Relaxed structures from a DFT study of interstitial O in amorphous In2O3

They can include metastable forms and reference structures, such as a clean host or a free molecule. Learned potentials proposed many of the starting structures, and made any amorphous part.

A periodic cell (72 In and 108 O atoms), relaxed in r2SCAN:
180
Lattice="13.4625 0 0 0 13.4625 0 0 0 13.4625" pbc="T T T"
In 0.766 2.947 0.144
In 5.38 3.251 0.117
O 11.859 6.862 0.057
O 6.846 9.361 0.119
In 7.077 0.008 0.303
O 12.515 9.652 0.261
O 1.192 7.173 0.467
In 4.968 10.28 0.493
In 12.37 0.227 0.684
O 12.607 4.235 0.745
O 9.725 4.497 0.66
In 5.488 6.745 0.655
In 8.473 10.486 0.892
O 2.544 10.443 0.964
O 5.325 12.241 1.031
O 5.44 1.369 1.054
O 10.875 1.629 1.085
O 0.226 12.054 1.102
In 10.901 8.294 1.162
O 8.264 1.429 1.382
O 2.517 3.405 1.404
O 6.773 4.079 1.424
In 8.24 5.716 1.538
O 3.531 6.317 1.515
O 2.87 0.217 1.569
In 2.705 8.361 1.612
In 13.055 6.082 1.679
O 0.09 1.823 1.816
O 8.151 12.3 1.87
In 12.265 10.798 2.24
O 10.357 9.98 2.316
O 9.623 7.112 2.396
In 11.759 2.837 2.542
O 4.668 9.297 2.473
In 1.859 11.88 2.463
In 9.621 0.196 2.616
O 6.368 6.478 2.588
In 4.698 0.117 2.683
O 12.552 7.918 2.667
O 11.575 12.85 2.653
In 1.984 1.806 2.786
In 7.817 2.833 2.781
In 2.89 4.869 2.844
O 7.763 9.772 2.924
O 1.032 5.818 3.127
In 6.27 8.349 3.416
O 11.968 4.746 3.479
O 8.394 4.788 3.55
O 9.738 2.114 3.619
O 2.177 8.72 3.567
O 1.266 0.084 3.726
In 7.206 11.636 3.74
O 3.503 11.831 3.778
In 9.472 8.65 3.918
O 0.072 11.084 3.908
O 6.205 13.419 4.029
O 6.321 2.915 4.15
O 3.665 1.368 4.2
O 1.93 3.436 4.248
In 0.456 7.808 4.203
In 10.164 5.418 4.334
O 4.283 5.043 4.373
In 6.418 5.038 4.402
In 12.815 13.331 4.392
O 12.348 1.979 4.458
In 3.809 9.824 4.506
O 8.825 12.728 4.491
In 0.243 4.532 4.749
O 7.73 7.804 4.864
O 10.629 7.19 5.135
O 5.9 10.57 5.123
O 4.864 7.979 5.155
In 2.76 13.199 5.247
O 10.412 9.867 5.387
In 6.621 1.378 5.499
In 10.56 1.965 5.628
O 1.251 6.342 5.612
In 3.429 2.942 5.709
In 3.524 6.4 5.809
O 11.377 13.08 5.855
O 13.194 8.674 6.021
In 9.704 11.662 5.958
O 10.252 4.118 6.058
O 2.471 10.138 6.121
In 0.413 10.665 6.112
O 0.947 12.681 6.261
O 8.467 1.939 6.396
In 6.709 8.78 6.363
O 6.826 4.745 6.46
O 13.197 3.952 6.634
In 11.169 8.407 6.692
O 5.134 2.241 6.781
O 2.13 1.679 6.908
O 3.935 12.768 6.938
O 3.646 4.622 6.999
O 7.875 10.555 7.135
In 5.866 11.555 7.113
O 6.758 13.457 7.167
In 8.454 3.841 7.452
In 0.721 7.181 7.49
O 3.006 7.371 7.523
In 11.57 4.824 7.607
O 10.819 1.553 7.746
O 5.162 9.68 7.707
In 0.619 2.646 8.008
In 5.401 4.083 8.001
O 12.094 6.836 7.965
In 3.043 9.479 8.02
O 12.764 11.152 7.977
O 9.825 12.257 7.961
In 11.818 13.085 7.977
In 8.641 0.556 8.109
O 7.148 7.689 8.053
In 1.943 13.171 8.065
In 4.964 0.665 8.262
O 10.175 8.709 8.483
O 9.74 5.092 8.594
O 1.113 8.821 8.686
O 0.123 0.58 8.815
O 1.193 5.647 8.833
In 9.075 10.427 8.96
O 2.24 11.29 9.139
O 8.561 2.38 9.219
O 12.366 3.594 9.2
O 7.02 4.76 9.188
In 8.261 6.466 9.256
O 5.379 12.141 9.275
In 3.051 6.355 9.405
In 5.988 8.714 9.447
O 5.434 2.288 9.503
O 3.222 0.575 9.555
O 3.98 8.353 9.736
In 0.243 10.333 9.739
In 10.62 2.535 9.79
O 1.526 2.967 9.843
O 4.265 4.72 9.878
In 11.243 7.474 9.895
O 7.958 13.206 9.981
O 11.136 0.532 10.298
O 7.476 9.873 10.347
In 3.464 2.624 10.422
In 0.361 4.669 10.425
In 3.644 12.107 10.501
O 10.181 11.122 10.571
In 7.074 1.683 10.764
O 6.599 7.142 10.768
In 13.145 0.333 10.86
O 9.428 7.122 10.866
O 12.316 8.982 10.879
In 6.635 11.756 11.006
In 6.044 5.123 11.085
O 12.428 6.099 11.107
O 2.312 6.895 11.349
O 13.259 11.746 11.275
In 9.615 12.941 11.481
In 3.307 8.807 11.602
O 10.598 3.356 11.703
O 1.392 9.55 11.708
O 4.65 10.588 11.696
O 5.749 0.106 11.889
O 6.752 3.377 11.965
In 7.989 8.231 12.103
O 8.521 1.137 12.224
In 11.338 10.503 12.164
O 2.549 12.69 12.157
O 1.324 4.374 12.26
In 0.012 7.922 12.345
O 3.758 2.34 12.426
O 0.016 1.25 12.607
O 7.997 11.873 12.634
In 11.233 5.054 12.683
O 4.72 5.214 12.811
In 1.208 11.249 12.897
In 2.647 5.737 13.05
O 9.671 9.234 13.086
O 11.005 12.424 13.065
In 3.973 0.371 13.192
In 9.407 2.595 13.342
O 7.393 6.573 13.298
O 4.169 8.298 13.409

A periodic cell (72 In and 109 O atoms), relaxed in r2SCAN:
181
Lattice="13.4625 0 0 0 13.4625 0 0 0 13.4625" pbc="T T T"
In 5.376 3.231 0.145
O 11.822 6.864 0.064
O 6.865 9.35 0.134
In 0.815 2.949 0.163
O 12.547 9.67 0.232
In 7.091 13.457 0.336
O 1.194 7.167 0.46
In 4.987 10.258 0.496
In 12.401 0.264 0.702
O 12.599 4.213 0.693
In 5.511 6.728 0.656
O 9.771 4.469 0.752
In 8.485 10.488 0.903
O 2.535 10.402 0.969
O 5.335 12.221 1.026
O 5.449 1.344 1.08
O 10.862 1.617 1.068
O 0.238 12.09 1.083
In 10.92 8.311 1.188
O 8.267 1.429 1.417
O 2.584 3.366 1.411
O 6.815 4.06 1.405
O 3.541 6.29 1.515
O 2.894 0.177 1.593
In 8.255 5.714 1.557
In 2.721 8.332 1.62
In 13.034 6.051 1.652
O 0.105 1.848 1.844
O 8.191 12.297 1.901
In 12.296 10.836 2.214
O 10.396 10.021 2.3
In 11.709 2.947 2.434
O 9.63 7.124 2.422
O 4.699 9.282 2.466
In 1.873 11.848 2.46
In 9.657 0.211 2.626
O 6.38 6.471 2.583
O 12.577 7.882 2.629
In 4.738 0.051 2.715
In 2.048 1.776 2.781
In 7.833 2.846 2.81
O 11.652 12.906 2.751
In 2.902 4.846 2.857
O 7.797 9.768 2.933
O 0.999 5.683 3.086
O 11.917 4.827 3.422
In 6.304 8.34 3.421
O 9.79 2.147 3.607
O 8.391 4.802 3.575
O 2.282 8.526 3.617
O 1.289 0.072 3.747
O 0.26 10.922 3.729
In 7.334 11.627 3.836
O 3.536 11.803 3.768
In 9.47 8.668 3.933
O 6.304 13.417 4.013
O 6.315 2.934 4.149
In 0.499 7.637 4.139
O 3.706 1.303 4.244
O 1.958 3.381 4.246
In 10.151 5.53 4.324
In 12.866 0.163 4.414
O 12.425 2.264 4.43
O 4.293 5.037 4.379
In 6.421 5.056 4.427
In 3.873 9.783 4.482
O 8.98 12.716 4.508
In 0.166 4.342 4.705
O 7.74 7.782 4.873
O 5.955 10.562 5.138
O 10.617 7.267 5.186
O 4.911 7.951 5.166
O 10.376 9.903 5.334
In 2.778 13.127 5.265
In 6.569 1.396 5.494
In 10.554 2.112 5.617
O 1.276 6.207 5.583
In 3.396 2.924 5.743
In 3.503 6.397 5.789
In 0.507 10.553 5.836
O 13.256 8.558 5.885
In 10.125 11.791 5.909
O 11.464 13.456 5.906
O 10.219 4.225 6.053
O 2.553 10.159 6.065
O 0.94 12.579 6.259
O 8.448 1.932 6.383
In 6.735 8.756 6.391
O 6.819 4.728 6.478
O 13.197 3.974 6.671
In 11.249 8.54 6.701
O 5.102 2.243 6.801
O 2.071 1.665 6.914
O 3.639 4.63 7.017
O 3.901 12.732 6.979
O 12.165 10.772 7.099
O 6.674 13.457 7.147
In 5.856 11.519 7.157
O 7.782 10.503 7.287
In 0.711 7.153 7.418
In 8.442 3.821 7.458
O 2.96 7.387 7.5
In 11.57 4.838 7.629
O 5.127 9.642 7.707
O 10.844 1.881 7.755
O 9.804 12.381 7.887
In 5.395 4.084 8.014
O 12.081 6.859 7.958
In 3.017 9.486 7.992
In 8.494 0.541 8.093
In 0.626 2.703 8.06
O 7.115 7.603 8.06
In 1.879 13.159 8.066
In 11.682 13.429 8.127
In 4.905 0.654 8.268
O 12.575 11.456 8.344
O 10.171 8.73 8.486
O 0.983 8.958 8.459
O 9.758 4.956 8.701
O 0.126 0.655 8.863
O 1.179 5.713 8.852
In 9.076 10.462 8.952
O 8.485 2.331 9.221
O 7.03 4.733 9.203
O 2.222 11.281 9.159
O 12.395 3.664 9.28
In 8.273 6.433 9.278
O 5.366 12.133 9.299
In 3.073 6.34 9.372
In 5.992 8.695 9.439
O 5.409 2.263 9.516
O 3.174 0.562 9.564
O 3.962 8.353 9.715
In 10.535 2.704 9.783
In 0.31 10.295 9.829
O 1.577 3.05 9.853
O 4.284 4.72 9.885
In 11.251 7.503 9.879
O 7.939 13.164 9.994
O 11.113 0.63 10.262
In 3.472 2.612 10.449
O 7.478 9.835 10.388
In 0.39 4.729 10.461
In 3.635 12.103 10.511
O 10.168 11.163 10.564
In 7.036 1.649 10.787
O 6.601 7.127 10.781
In 13.114 0.347 10.896
O 9.45 7.099 10.872
O 12.318 9.002 10.885
In 6.631 11.719 11.032
In 6.054 5.105 11.098
O 12.44 6.148 11.135
O 2.346 6.877 11.332
O 13.27 11.761 11.29
In 9.605 12.97 11.479
In 3.335 8.781 11.603
O 10.476 3.419 11.717
O 1.409 9.533 11.688
O 4.65 10.572 11.709
O 5.751 0.083 11.902
O 6.748 3.352 11.985
In 8 8.236 12.098
O 8.5 1.129 12.247
In 11.327 10.525 12.158
O 2.562 12.664 12.186
O 1.346 4.386 12.29
O 3.761 2.31 12.448
In 13.443 7.926 12.373
O 0.024 1.282 12.617
In 11.195 5.08 12.671
O 8.009 11.869 12.655
O 4.74 5.196 12.823
In 1.206 11.228 12.908
In 2.673 5.751 13.049
O 11.038 12.467 13.041
O 9.691 9.242 13.089
In 3.992 0.34 13.216
O 7.429 6.569 13.306
In 9.345 2.612 13.364
O 4.185 8.274 13.413

A periodic cell (72 In and 109 O atoms), relaxed in HSE06:
181
Lattice="13.4625 0 0 0 13.4625 0 0 0 13.4625" pbc="T T T"
In 5.419 3.224 0.111
O 11.818 6.861 0.085
O 6.868 9.417 0.087
In 0.78 2.949 0.173
O 12.503 9.662 0.238
In 7.097 0.001 0.341
O 1.188 7.173 0.447
In 4.993 10.267 0.504
In 12.402 0.257 0.702
O 12.589 4.218 0.732
O 9.736 4.486 0.689
In 5.492 6.696 0.666
In 8.472 10.495 0.904
O 2.53 10.405 0.972
O 5.339 12.228 1.035
O 5.456 1.352 1.076
O 10.889 1.629 1.09
O 0.236 12.074 1.07
In 10.903 8.303 1.203
O 8.292 1.427 1.406
O 2.525 3.357 1.43
O 6.818 4.063 1.4
O 3.515 6.272 1.492
O 2.906 0.181 1.602
In 8.252 5.723 1.551
In 2.728 8.332 1.601
In 13.048 6.055 1.659
O 0.101 1.829 1.849
O 8.194 12.299 1.902
In 12.296 10.831 2.212
O 10.411 10.008 2.318
O 9.616 7.132 2.427
In 11.736 2.925 2.475
O 4.71 9.282 2.47
In 1.868 11.848 2.453
In 9.648 0.202 2.645
O 6.376 6.471 2.586
O 12.579 7.855 2.641
In 4.739 0.057 2.713
O 11.641 12.898 2.734
In 2.037 1.765 2.792
In 7.858 2.852 2.784
In 2.888 4.838 2.854
O 7.785 9.773 2.924
O 0.996 5.679 3.101
In 6.301 8.332 3.427
O 11.919 4.798 3.463
O 9.788 2.125 3.62
O 8.399 4.803 3.563
O 2.274 8.536 3.582
O 0.25 10.923 3.724
O 1.277 0.057 3.75
In 7.323 11.621 3.835
O 3.52 11.784 3.76
In 9.456 8.673 3.94
O 6.287 13.405 4.021
O 6.351 2.902 4.127
In 0.513 7.647 4.137
O 3.677 1.281 4.255
O 1.957 3.379 4.259
O 4.299 5.098 4.327
In 10.153 5.521 4.335
In 12.852 0.155 4.389
O 12.418 2.236 4.446
In 6.408 5.009 4.401
In 3.87 9.771 4.473
O 8.977 12.685 4.503
In 0.185 4.365 4.731
O 7.728 7.834 4.882
O 10.582 7.263 5.192
O 4.9 7.968 5.17
O 5.958 10.577 5.155
In 2.784 13.084 5.258
O 10.346 9.898 5.358
In 6.575 1.389 5.496
In 10.559 2.106 5.627
O 1.285 6.232 5.589
In 3.349 2.87 5.774
In 3.513 6.392 5.787
In 0.516 10.55 5.828
O 13.255 8.56 5.878
In 10.129 11.789 5.907
O 11.478 13.428 5.896
O 10.222 4.213 6.056
O 2.55 10.127 6.056
O 0.979 12.558 6.27
O 8.454 1.917 6.396
O 6.822 4.686 6.448
In 6.725 8.778 6.401
O 13.202 3.992 6.686
In 11.25 8.535 6.688
O 5.091 2.22 6.789
O 2.031 1.672 6.952
O 3.661 4.606 6.959
O 3.901 12.739 6.98
O 12.207 10.775 7.105
In 5.854 11.522 7.17
O 6.671 13.455 7.153
O 7.762 10.504 7.329
In 8.445 3.815 7.45
In 0.716 7.162 7.424
O 2.978 7.37 7.505
In 11.562 4.844 7.63
O 10.896 1.879 7.744
O 5.123 9.653 7.718
O 9.805 12.39 7.875
In 5.392 4.067 7.981
O 12.081 6.858 7.957
In 3.022 9.476 7.985
In 8.484 0.529 8.098
In 0.588 2.696 8.086
O 7.124 7.625 8.065
In 1.876 13.165 8.073
In 11.689 13.418 8.117
In 4.906 0.645 8.27
O 12.578 11.447 8.331
O 10.221 8.769 8.481
O 1.002 8.958 8.465
O 9.738 4.975 8.67
O 0.119 0.644 8.891
O 1.177 5.772 8.894
In 9.075 10.447 8.959
O 8.514 2.326 9.209
O 7.012 4.733 9.17
O 2.225 11.283 9.158
O 12.389 3.681 9.28
In 8.251 6.424 9.274
O 5.365 12.146 9.317
In 3.081 6.359 9.382
In 5.994 8.697 9.44
O 5.408 2.25 9.507
O 3.177 0.559 9.558
O 3.968 8.375 9.723
In 10.551 2.686 9.78
O 1.591 3.094 9.836
O 4.278 4.718 9.838
In 0.323 10.288 9.831
In 11.251 7.518 9.877
O 7.929 13.181 9.998
O 11.104 0.619 10.246
In 3.468 2.597 10.434
O 7.457 9.845 10.392
In 0.381 4.749 10.461
In 3.631 12.096 10.504
O 10.144 11.162 10.573
In 7.046 1.656 10.781
O 6.598 7.111 10.776
O 9.426 7.152 10.828
In 13.073 0.317 10.915
O 12.319 9.01 10.895
In 6.63 11.731 11.045
In 6.013 5.101 11.056
O 12.419 6.154 11.143
O 2.434 6.863 11.345
O 13.303 11.75 11.288
In 9.593 12.977 11.471
In 3.345 8.78 11.617
O 10.542 3.403 11.714
O 1.414 9.524 11.711
O 4.632 10.583 11.72
O 5.778 0.095 11.925
O 6.734 3.37 11.936
In 7.985 8.248 12.097
O 8.523 1.16 12.228
In 11.309 10.527 12.159
O 2.596 12.671 12.191
O 1.3 4.397 12.308
O 3.792 2.311 12.427
In 13.403 7.97 12.423
O 0.015 1.276 12.615
In 11.215 5.074 12.683
O 8.021 11.903 12.654
O 4.742 5.181 12.819
In 1.243 11.245 12.898
In 2.665 5.731 13.043
O 11.071 12.491 12.987
O 9.68 9.251 13.107
In 4.009 0.354 13.219
O 7.414 6.633 13.349
In 9.411 2.595 13.357
O 4.201 8.283 13.429

A periodic cell (72 In and 108 O atoms), relaxed in HSE06:
180
Lattice="13.4625 0 0 0 13.4625 0 0 0 13.4625" pbc="T T T"
In 5.403 3.246 0.047
O 11.905 6.881 0.052
O 6.879 9.453 0.09
In 0.734 2.959 0.166
In 7.072 0.01 0.316
O 12.48 9.662 0.264
O 1.215 7.211 0.473
In 4.995 10.298 0.505
O 9.694 4.525 0.593
In 5.469 6.69 0.646
In 12.374 0.223 0.675
O 12.605 4.258 0.812
In 8.493 10.504 0.92
O 2.545 10.45 0.985
O 5.341 12.261 1.042
O 5.433 1.396 1.064
O 10.88 1.615 1.149
O 0.234 12.073 1.073
In 10.881 8.277 1.151
O 8.251 1.449 1.336
O 2.466 3.368 1.433
O 6.739 4.108 1.373
In 8.223 5.72 1.511
O 3.508 6.28 1.463
O 2.884 0.206 1.599
In 2.756 8.365 1.614
In 13.117 6.114 1.675
O 0.084 1.807 1.837
O 8.182 12.316 1.901
In 12.267 10.778 2.19
O 10.366 9.947 2.316
O 9.612 7.097 2.355
O 4.664 9.33 2.473
In 1.836 11.856 2.49
In 9.625 0.235 2.61
In 11.8 2.798 2.59
O 6.362 6.511 2.566
O 11.547 12.8 2.615
In 4.705 0.098 2.703
In 7.716 2.835 2.73
O 12.557 7.893 2.672
In 1.976 1.772 2.814
In 2.88 4.853 2.829
O 7.754 9.791 2.941
O 1.044 5.815 3.14
In 6.238 8.373 3.41
O 8.367 4.787 3.512
O 9.606 2.142 3.593
O 11.971 4.632 3.587
O 2.231 8.649 3.57
O 1.236 0.06 3.762
O 0.157 10.981 3.771
In 7.277 11.669 3.795
O 3.507 11.825 3.786
In 9.411 8.572 3.888
O 6.28 0.014 3.987
O 6.27 2.956 4.134
O 3.643 1.332 4.232
In 0.44 7.946 4.22
O 1.916 3.437 4.268
O 4.279 5.195 4.296
In 10.144 5.351 4.316
In 12.77 13.225 4.341
In 6.399 5.073 4.389
O 12.134 1.744 4.466
In 3.779 9.838 4.535
O 8.947 12.734 4.54
In 0.297 4.643 4.796
O 7.663 7.78 4.851
O 10.603 7.109 5.107
O 5.935 10.625 5.133
O 4.849 8.05 5.167
In 2.772 13.148 5.267
O 10.213 9.7 5.424
In 6.572 1.429 5.5
In 10.387 2.071 5.572
O 1.21 6.445 5.616
In 3.356 2.895 5.748
In 3.507 6.449 5.779
In 9.797 11.568 5.945
O 11.84 12.238 5.888
O 13.12 8.742 6.037
O 10.21 4.133 6.09
O 2.378 10.114 6.11
In 0.265 10.755 6.173
O 1.048 12.667 6.327
O 8.376 2.025 6.422
O 6.794 4.765 6.435
In 6.709 8.812 6.356
O 13.177 3.945 6.623
In 11.112 8.31 6.675
O 5.096 2.248 6.787
O 3.637 4.632 6.906
O 2.105 1.69 6.964
O 3.974 12.779 6.954
In 5.893 11.572 7.132
O 6.776 0.017 7.155
O 7.842 10.536 7.188
O 10.79 1.281 7.486
In 8.405 3.9 7.493
In 0.706 7.227 7.512
O 3.013 7.372 7.517
In 11.555 4.828 7.609
O 5.144 9.709 7.702
In 5.365 4.112 7.947
O 9.839 12.197 7.923
In 0.574 2.617 8.015
O 12.095 6.822 7.961
O 7.146 7.717 8.044
In 3.036 9.494 7.991
In 11.863 12.972 7.961
In 8.69 0.543 8.059
In 1.962 13.166 8.114
O 12.879 11.15 8.166
In 4.993 0.669 8.268
O 10.218 8.714 8.492
O 9.719 5.168 8.563
O 0.121 0.573 8.838
O 1.166 8.794 8.751
O 1.167 5.699 8.866
In 9.079 10.4 8.957
O 7.008 4.774 9.135
O 8.661 2.389 9.184
O 12.309 3.531 9.151
O 2.303 11.286 9.18
In 8.24 6.504 9.263
O 5.419 12.172 9.304
In 3.033 6.399 9.405
In 5.986 8.736 9.427
O 5.449 2.294 9.494
O 3.251 0.583 9.559
O 3.992 8.383 9.735
O 1.52 3.009 9.825
O 4.247 4.735 9.807
In 0.337 10.305 9.833
In 10.618 2.533 9.885
In 11.244 7.474 9.919
O 7.978 13.249 9.953
O 11.135 0.533 10.241
O 7.46 9.89 10.349
In 3.459 2.62 10.39
In 0.328 4.668 10.412
In 3.694 12.116 10.512
O 10.155 11.129 10.575
In 7.102 1.695 10.742
O 6.591 7.14 10.747
O 9.395 7.203 10.845
In 13.113 0.312 10.871
O 12.339 8.963 10.927
In 6.002 5.129 11.019
In 6.676 11.786 11.015
O 12.303 5.987 11.053
O 13.306 11.753 11.323
O 2.388 6.913 11.356
In 9.616 12.966 11.456
In 3.352 8.815 11.613
O 4.656 10.606 11.724
O 10.72 3.302 11.779
O 1.44 9.581 11.763
O 5.796 0.13 11.917
O 6.739 3.404 11.894
In 7.971 8.267 12.104
O 8.59 1.204 12.16
In 11.321 10.523 12.152
O 2.615 12.73 12.16
O 1.255 4.408 12.284
O 3.775 2.348 12.391
In 0.007 8.069 12.473
O 13.454 1.269 12.601
O 8.029 11.931 12.642
In 11.265 5.055 12.714
O 4.711 5.203 12.765
In 1.288 11.32 12.908
In 2.637 5.737 13.019
O 11.035 12.462 13.002
O 9.674 9.258 13.095
In 3.993 0.406 13.217
O 7.378 6.641 13.318
In 9.458 2.588 13.363
O 4.21 8.31 13.424

A periodic cell (72 In and 109 O atoms, charge -1, net moment 1 μB), relaxed in r2SCAN:
181
Lattice="13.4625 0 0 0 13.4625 0 0 0 13.4625" pbc="T T T"
In 5.356 3.207 0.112
O 11.838 6.837 0.096
O 6.848 9.342 0.124
O 12.619 9.594 0.067
In 0.83 2.915 0.205
In 7.069 13.45 0.313
O 1.203 7.165 0.432
In 4.951 10.225 0.451
In 5.495 6.659 0.617
In 12.387 0.21 0.722
O 12.598 4.172 0.726
O 9.726 4.47 0.713
O 2.535 10.296 0.9
In 8.455 10.493 0.884
O 5.307 12.195 0.997
O 5.436 1.322 1.062
O 10.86 1.616 1.054
O 0.182 11.995 1.145
In 11.009 8.373 1.186
O 8.238 1.451 1.393
O 2.61 3.219 1.448
O 6.75 4.091 1.386
In 8.251 5.75 1.515
O 3.541 6.209 1.463
O 2.902 0.15 1.595
In 2.737 8.246 1.626
In 13.066 6.028 1.676
O 0.112 1.796 1.87
O 8.178 12.307 1.875
O 9.611 7.182 2.33
In 1.961 11.787 2.333
O 4.658 9.261 2.425
O 10.467 10.016 2.399
In 11.743 2.882 2.475
O 6.379 6.5 2.537
In 9.636 0.255 2.595
O 12.566 7.828 2.647
In 12.277 10.964 2.596
In 4.751 0.05 2.713
O 11.643 13.018 2.731
In 7.789 2.871 2.781
In 2.916 4.755 2.817
In 1.998 1.676 2.861
O 7.791 9.78 2.912
O 1.039 5.587 3.05
O 11.913 4.787 3.424
In 6.276 8.361 3.38
O 8.361 4.824 3.531
O 0.63 10.288 3.461
O 9.764 2.185 3.603
O 2.419 8.259 3.688
O 3.602 11.731 3.689
O 1.253 13.312 3.705
In 7.362 11.641 3.847
In 9.425 8.635 3.903
O 6.342 13.452 3.993
O 6.277 2.955 4.137
In 0.427 7.975 4.185
O 3.633 1.186 4.298
O 1.95 3.342 4.287
O 4.284 5.138 4.313
In 10.142 5.434 4.304
In 6.4 5.098 4.412
O 9.052 12.692 4.449
In 12.89 0.107 4.55
O 12.431 2.214 4.456
In 3.825 9.754 4.485
In 0.192 4.441 4.703
O 7.683 7.738 4.836
O 12.401 11.378 4.796
O 10.61 7.215 5.075
O 5.973 10.587 5.13
O 4.898 7.999 5.158
In 2.77 12.892 5.242
In 6.556 1.426 5.501
O 1.102 6.362 5.524
In 10.549 2.099 5.632
O 9.927 9.792 5.607
In 3.389 6.472 5.664
In 10.364 11.759 5.696
In 3.34 2.872 5.79
O 11.415 0.108 5.997
O 13.042 8.716 5.987
O 2.44 10.304 6.018
O 10.202 4.197 6.066
O 0.948 12.723 6.314
O 8.441 1.938 6.377
O 6.827 4.716 6.445
In 6.715 8.771 6.358
In 0.313 10.68 6.372
O 13.177 4 6.658
In 11.038 8.376 6.695
O 5.084 2.264 6.811
O 3.609 4.695 6.933
O 3.909 12.767 6.986
O 2.067 1.761 7.061
O 6.68 0.009 7.151
In 5.815 11.539 7.163
In 0.624 7.212 7.407
O 2.871 7.433 7.411
In 8.415 3.806 7.499
O 7.596 10.429 7.457
In 11.543 4.818 7.639
O 5.039 9.661 7.661
O 10.796 1.798 7.826
O 9.81 12.265 7.754
In 5.366 4.145 7.95
In 2.981 9.535 7.941
In 8.568 0.5 8.045
O 12.017 6.846 7.96
O 6.992 7.55 8.004
In 0.554 2.737 8.103
O 12.631 11.337 8.095
In 1.899 13.275 8.1
In 11.699 13.273 8.164
In 4.928 0.663 8.296
O 0.929 9.088 8.309
O 10.046 8.651 8.499
O 9.722 5.023 8.669
O 1.121 5.765 8.825
O 0.097 0.674 8.91
In 9.063 10.478 8.912
O 2.183 11.33 9.124
O 8.482 2.304 9.217
O 7.022 4.729 9.162
In 8.227 6.479 9.241
O 12.374 3.68 9.295
In 3.054 6.345 9.269
O 5.324 12.134 9.312
In 5.963 8.733 9.386
O 5.409 2.282 9.518
O 3.193 0.573 9.622
O 3.923 8.341 9.659
In 0.203 10.375 9.74
In 10.546 2.627 9.802
O 4.272 4.739 9.815
O 1.575 3.107 9.867
In 11.193 7.473 9.893
O 7.957 13.129 9.952
O 11.106 0.564 10.283
In 3.471 2.629 10.434
O 7.458 9.811 10.403
In 0.403 4.772 10.476
O 10.179 11.148 10.52
In 3.578 12.069 10.529
O 6.56 7.133 10.732
In 7.042 1.639 10.76
O 12.297 8.992 10.781
In 13.106 0.333 10.932
O 9.395 7.092 10.878
In 6.613 11.71 11.002
In 6.049 5.1 11.056
O 12.415 6.145 11.142
O 2.302 6.833 11.258
O 13.221 11.747 11.299
In 9.589 12.936 11.477
In 3.305 8.744 11.562
O 1.391 9.509 11.575
O 10.51 3.392 11.714
O 4.638 10.532 11.675
O 5.749 0.075 11.891
O 6.735 3.344 11.957
In 7.965 8.243 12.077
In 11.315 10.502 12.132
O 8.495 1.116 12.227
O 2.515 12.562 12.24
O 1.307 4.376 12.329
In 13.427 7.915 12.322
O 3.74 2.28 12.432
O 7.989 11.857 12.63
O 0.03 1.247 12.657
In 11.214 5.051 12.711
O 4.71 5.157 12.753
In 1.075 11.093 12.918
In 2.659 5.758 12.998
O 11.012 12.441 13.033
O 9.694 9.264 13.117
In 3.962 0.305 13.198
O 7.4 6.545 13.244
In 9.356 2.595 13.347
O 4.173 8.21 13.362
